Relaxed structures from a DFT study of gaseous Ru(OH)4; name: tetrahydroxoruthenium

They can include metastable forms and fragments. An ion may have rearranged or come apart. Learned potentials proposed many of the starting structures.

The neutral form of Ru(OH)4 (4 H, 4 O and 1 Ru atoms, singlet), relaxed in ωB97X-D3(BJ):
9
pbc="F F F"
Ru -0.075 -0.453 -0.577
O 0.559 0.896 -1.646
H 0.778 1.715 -1.183
O -0.008 0.462 1.135
H 0.333 1.358 1.04
O 1.069 -1.696 0.095
H 1.311 -1.412 0.993
O -1.865 -0.664 -0.341
H -2.103 -0.207 0.483

The cation of Ru(OH)4 (4 H, 4 O and 1 Ru atoms, charge +1, doublet), relaxed in ωB97X-D3(BJ):
9
pbc="F F F"
Ru 0.01 -0.27 -0.317
O -0.459 0.5 1.267
H 0.053 1.323 1.4
O -1.546 -0.212 -1.177
H -2.307 0.243 -0.774
O 1.16 1.117 -0.53
H 1.685 1.107 -1.348
O 0.659 -1.822 0.261
H 0.745 -1.986 1.218

The anion of Ru(OH)4 (4 H, 4 O and 1 Ru atoms, charge -1, quartet), relaxed in ωB97X-D3(BJ):
9
pbc="F F F"
Ru 0 0 0
O 1.135 1.48 -0.577
H 2.022 1.131 -0.707
O -1.534 1.205 0.069
H -1.227 2.08 -0.188
O 1.534 -1.205 -0.069
H 1.23 -2.077 0.199
O -1.136 -1.48 0.577
H -2.025 -1.133 0.695
